Relaxed structures: Cmce Bi2TeO6(110) on Fm-3m NaCl(100)

2 cells of Bi2TeO6(110) on 6 of NaCl(100), with [001] along [001]; the film is strained by +3.3% and −4.0% in the plane and +0.0% along its normal. The learned potential PET-MAD placed the film on the substrate, for up to three pairs of terminations. DFT then relaxed up to 6 Å on each side of the interface, with the rest of the substrate held and the rest of the film rigid, and the same atoms of each slab alone.

The interface (32 Bi, 42 Cl, 42 Na, 96 O and 16 Te atoms), relaxed in r2SCAN+rVV10:
228
Lattice="3.9255 3.9255 0 -11.7764 11.7764 0 0 0 53.76" pbc="T T F"
Cl -1.96 1.96 6.839
Cl -5.885 5.886 6.839
Cl -1.96 5.886 6.839
Cl -9.811 9.811 6.839
Cl -5.885 9.811 6.839
Cl -9.811 13.737 6.839
Na -3.922 3.925 6.945
Na 0.003 3.925 6.945
Na -7.848 7.85 6.945
Na -3.922 7.85 6.945
Na -11.773 11.775 6.945
Na -7.848 11.775 6.945
Na -1.952 1.968 9.653
Cl -3.923 3.925 9.684
Cl 0.003 3.925 9.684
Na -5.877 5.893 9.653
Na -1.952 5.893 9.653
Cl -7.848 7.85 9.684
Cl -3.923 7.85 9.684
Na -9.803 9.819 9.653
Na -5.877 9.819 9.653
Cl -11.774 11.776 9.684
Cl -7.848 11.776 9.684
Na -9.803 13.744 9.653
Na 0 0 12.452
Cl -1.963 1.963 12.452
Cl 1.963 1.963 12.452
Na -3.925 3.925 12.452
Na 0 3.926 12.452
Cl -5.888 5.888 12.452
Cl -1.963 5.888 12.452
Na -7.851 7.851 12.452
Na -3.925 7.851 12.452
Cl -9.814 9.814 12.452
Cl -5.888 9.814 12.452
Na -7.851 11.776 12.452
Cl 0 0 15.227
Na -1.963 1.963 15.227
Na 1.963 1.963 15.227
Cl -3.925 3.925 15.227
Cl 0 3.926 15.227
Na -5.888 5.888 15.227
Na -1.963 5.888 15.227
Cl -7.851 7.851 15.227
Cl -3.925 7.851 15.227
Na -9.814 9.814 15.227
Na -5.888 9.814 15.227
Cl -7.851 11.776 15.227
Na 0 0 18.003
Cl -1.963 1.963 18.003
Cl 1.963 1.963 18.003
Na -3.925 3.925 18.003
Na 0 3.926 18.003
Cl -5.888 5.888 18.003
Cl -1.963 5.888 18.003
Na -7.851 7.851 18.003
Na -3.925 7.851 18.003
Cl -9.814 9.814 18.003
Cl -5.888 9.814 18.003
Na -7.851 11.776 18.003
Cl -7.806 7.917 20.648
Na 1.934 5.806 20.733
Cl -0.075 3.89 20.754
Cl 3.902 3.907 20.799
Na -2.043 5.844 20.842
Na -5.86 5.938 20.843
Cl -3.88 7.882 20.828
Na -9.824 9.896 20.755
Na -5.79 9.863 20.775
Cl -0.061 7.797 20.912
Cl -7.767 11.775 20.863
Na -9.795 13.68 20.863
Na -7.636 8.115 23.163
Na -0.022 3.63 23.421
Cl 1.957 5.58 23.481
Cl -9.682 9.954 23.515
Na -0.464 7.99 23.607
Cl -5.866 6.271 23.712
Cl -9.876 13.643 23.668
Cl -5.807 10.067 23.898
Na -7.82 11.998 23.898
Cl -1.953 5.311 24.141
Na -7.886 15.566 24.079
Na -3.707 8.409 24.978
O -1.252 7.71 25.836
Bi -4.828 12.243 26.046
Bi 0.958 6.394 26.12
O -7.172 12.637 26.259
O 3.482 3.56 26.503
O -2.945 9.364 27.065
O -9.281 10.16 27.209
O -1.229 2.58 27.346
O 0.685 4.714 27.328
O -7.076 8.524 27.419
Te -7.229 14.172 27.38
Te -1.412 8.453 27.516
O -5.209 10.809 27.485
O 0.236 7.589 27.945
Bi -1.308 4.512 28.446
O -4.741 6.082 28.489
Bi -7.181 10.47 28.452
O -2.215 7.241 28.746
O -8.147 13.131 28.682
Bi 2.324 4.853 28.826
O -10.766 11.613 28.799
Bi -3.542 10.804 28.905
O 1.173 2.488 29.49
O -4.662 8.463 29.612
O -1.68 2.931 29.983
O 0.245 4.929 30
Te -3.733 6.932 30.023
O -7.614 8.903 30.037
Te -9.662 12.774 30.018
O -5.637 10.861 30.079
O -2.782 5.396 30.458
O -8.625 11.345 30.555
Bi 0.16 7.053 30.994
Bi -5.746 12.947 31.03
O -5.183 6.452 31.232
O -2.62 7.867 31.347
O -8.53 13.856 31.277
O -11.03 12.456 31.356
Bi -0.064 3.413 31.613
Bi -5.974 9.312 31.596
O 2.121 4.503 32.041
O -3.767 10.391 32.041
O -2.288 3.465 32.584
O -0.36 5.494 32.591
O -8.176 9.353 32.584
Te -2.3 9.382 32.589
O -6.249 11.382 32.591
Te -8.188 15.27 32.589
O -0.831 8.371 33.132
O -6.719 14.259 33.132
Bi -2.487 5.541 33.508
Bi -8.376 11.429 33.508
O 0 1.098 33.813
O -5.888 6.986 33.813
O -3.325 8.315 33.899
O -9.213 14.203 33.899
Bi 1.161 5.844 34.225
Bi -4.727 11.732 34.225
O 0.118 3.64 34.641
O -5.771 9.528 34.641
Te 1.063 2.096 35.139
O -2.835 4.038 35.143
O -0.937 6.047 35.132
Te -4.825 7.984 35.139
O -8.723 9.927 35.143
O -6.825 11.935 35.132
O -3.879 6.439 35.636
O -9.767 12.327 35.636
Bi -1.014 8.165 36.056
Bi -6.902 14.053 36.056
O -0.434 1.756 36.377
O -6.322 7.644 36.377
O 2.135 3.085 36.467
O -3.754 8.973 36.467
Bi -1.287 4.542 36.77
Bi -7.176 10.43 36.77
O 0.995 5.629 37.143
O -4.893 11.517 37.143
O -3.414 4.591 37.685
Te 2.462 4.619 37.69
O -1.486 6.62 37.692
O -9.302 10.479 37.685
Te -3.426 10.508 37.69
O -7.375 12.508 37.692
O -1.957 9.497 38.233
O -7.845 15.385 38.233
Bi -3.613 6.667 38.609
Bi -9.501 12.555 38.609
O -1.126 2.224 38.914
O -7.014 8.112 38.914
O 1.437 3.553 39
O -4.451 9.441 39
Bi 0.035 6.97 39.326
Bi -5.853 12.858 39.326
O -1.008 4.766 39.742
O -6.896 10.654 39.742
Te -0.063 3.222 40.24
O -3.961 5.164 40.244
O -2.063 7.173 40.233
Te -5.951 9.11 40.24
O -9.849 11.053 40.244
O -7.951 13.061 40.233
O 0.883 1.677 40.737
O -5.005 7.565 40.737
Bi -2.093 9.371 41.26
Bi -7.982 15.259 41.26
O -1.574 2.887 41.469
O -7.462 8.775 41.469
O 1.061 4.2 41.567
O -4.828 10.088 41.567
Bi -2.393 5.67 41.8
Bi -8.281 11.558 41.8
O -0.115 6.661 42.303
O -6.003 12.549 42.303
Te 1.386 5.683 42.807
O -4.49 5.755 42.841
O -10.378 11.643 42.841
Te -4.503 11.571 42.807
O -2.566 7.704 42.891
O -8.454 13.592 42.891
O 2.931 4.812 43.326
O -2.957 10.7 43.326
O -2.174 3.394 44.029
O -8.063 9.282 44.029
Bi 1.369 1.905 44.066
O 0.344 4.6 44.132
Bi -4.519 7.793 44.066
O -5.544 10.488 44.132
Bi -0.923 8.076 44.438
Bi -6.811 13.964 44.438
Te -1.096 4.127 45.434
Te -6.984 10.015 45.434
O -4.542 6.108 45.495
O -10.431 11.996 45.495
O -2.84 8.078 45.569
O -8.729 13.966 45.569
O -1.079 5.994 45.847
O -6.967 11.882 45.847
O -0.046 2.846 46.153
O -5.934 8.735 46.153
O -2.679 4.168 46.519
O -8.567 10.056 46.519
Bi -3.022 6.396 46.888
Bi -8.91 12.284 46.888

The strained slab of Cmce Bi2TeO6(110) alone (32 Bi, 96 O and 16 Te atoms), relaxed in r2SCAN+rVV10:
144
Lattice="3.9255 3.9255 0 -11.7764 11.7764 0 0 0 34.56" pbc="T T F"
Bi 0.877 6.415 6.822
Bi -5.014 12.299 6.821
O -1.342 6.776 7.207
O -7.232 12.66 7.209
O 3.258 3.534 7.583
O -2.628 9.427 7.583
O -3.457 4.43 7.862
O -9.345 10.317 7.856
O -1.379 2.671 8.15
O 0.593 4.887 8.202
O -7.272 8.557 8.151
O -5.298 10.77 8.201
Te -1.385 8.335 8.294
Te -7.272 14.223 8.293
Bi -1.368 4.599 9.277
Bi -7.258 10.486 9.275
Bi 2.285 4.919 9.634
O -2.179 7.219 9.634
Bi -3.606 10.804 9.635
O -8.06 13.112 9.64
O -4.826 5.706 9.696
O -10.71 11.602 9.687
O 1.215 2.482 10.353
O -4.676 8.367 10.351
O -1.721 2.949 10.826
O -7.611 8.836 10.826
O 0.254 4.949 10.858
Te -3.742 6.884 10.913
O -5.636 10.837 10.857
Te -9.63 12.772 10.912
O -2.721 5.428 11.441
O -8.61 11.315 11.439
Bi 0.147 7.046 11.905
Bi -5.742 12.933 11.905
O -5.119 6.559 12.23
O -2.616 7.94 12.165
O -11.011 12.445 12.226
O -8.505 13.825 12.168
Bi -0.071 3.418 12.422
Bi -5.961 9.305 12.421
O 2.129 4.495 12.908
O -3.76 10.383 12.908
O -2.28 3.457 13.451
O -0.353 5.486 13.457
O -8.168 9.346 13.451
Te -2.293 9.374 13.455
O -6.241 11.374 13.457
Te -8.181 15.262 13.455
O -0.824 8.363 13.998
O -6.712 14.251 13.998
Bi -2.48 5.533 14.374
Bi -8.368 11.421 14.374
O 0.007 1.09 14.679
O -5.881 6.978 14.679
O -3.318 8.307 14.765
O -9.206 14.195 14.765
Bi 1.169 5.836 15.091
Bi -4.72 11.724 15.091
O 0.125 3.632 15.507
O -5.763 9.52 15.507
Te 1.07 2.088 16.006
O -2.828 4.031 16.009
O -0.93 6.039 15.998
Te -4.818 7.976 16.006
O -8.716 9.919 16.009
O -6.818 11.928 15.998
O -3.872 6.431 16.502
O -9.76 12.319 16.502
Bi -1.006 8.157 16.922
Bi -6.894 14.045 16.922
O -0.426 1.748 17.243
O -6.314 7.636 17.243
O 2.142 3.077 17.334
O -3.746 8.965 17.334
Bi -1.28 4.534 17.636
Bi -7.168 10.422 17.636
O 1.003 5.621 18.009
O -4.886 11.51 18.009
O -3.406 4.583 18.552
Te 2.47 4.612 18.556
O -1.479 6.612 18.558
O -9.294 10.472 18.552
Te -3.419 10.5 18.556
O -7.367 12.5 18.558
O -1.95 9.489 19.099
O -7.838 15.377 19.099
Bi -3.606 6.659 19.475
Bi -9.494 12.547 19.475
O -1.119 2.216 19.78
O -7.007 8.104 19.78
O 1.444 3.545 19.866
O -4.444 9.433 19.866
Bi 0.043 6.962 20.192
Bi -5.846 12.85 20.192
O -1.001 4.758 20.608
O -6.889 10.646 20.608
Te -0.056 3.214 21.107
O -3.954 5.157 21.11
O -2.056 7.165 21.099
Te -5.944 9.102 21.107
O -9.842 11.045 21.11
O -7.944 13.054 21.099
O 0.89 1.669 21.603
O -4.998 7.557 21.603
Bi -2.086 9.363 22.126
Bi -7.974 15.251 22.126
O -1.566 2.879 22.335
O -7.455 8.768 22.335
O 1.068 4.192 22.433
O -4.82 10.081 22.433
Bi -2.385 5.662 22.666
Bi -8.274 11.55 22.666
O -0.107 6.653 23.169
O -5.995 12.541 23.169
O -4.482 5.747 23.707
Te 1.393 5.675 23.674
O -10.37 11.635 23.707
Te -4.495 11.563 23.674
O -2.559 7.696 23.757
O -8.447 13.584 23.757
O 2.938 4.804 24.192
O -2.95 10.693 24.192
Bi 1.376 1.897 24.932
O -2.167 3.386 24.895
Bi -4.512 7.785 24.932
O -8.055 9.274 24.895
O 0.352 4.592 24.998
O -5.537 10.48 24.998
Bi -0.915 8.068 25.304
Bi -6.804 13.956 25.304
Te -1.089 4.119 26.3
Te -6.977 10.007 26.3
O -4.535 6.1 26.361
O -2.833 8.07 26.435
O -10.423 11.988 26.361
O -8.721 13.958 26.435
O -1.072 5.986 26.713
O -6.96 11.874 26.713
O -0.039 2.839 27.019
O -5.927 8.727 27.019
O -2.672 4.16 27.385
O -8.56 10.049 27.385
Bi -3.015 6.388 27.754
Bi -8.903 12.276 27.754
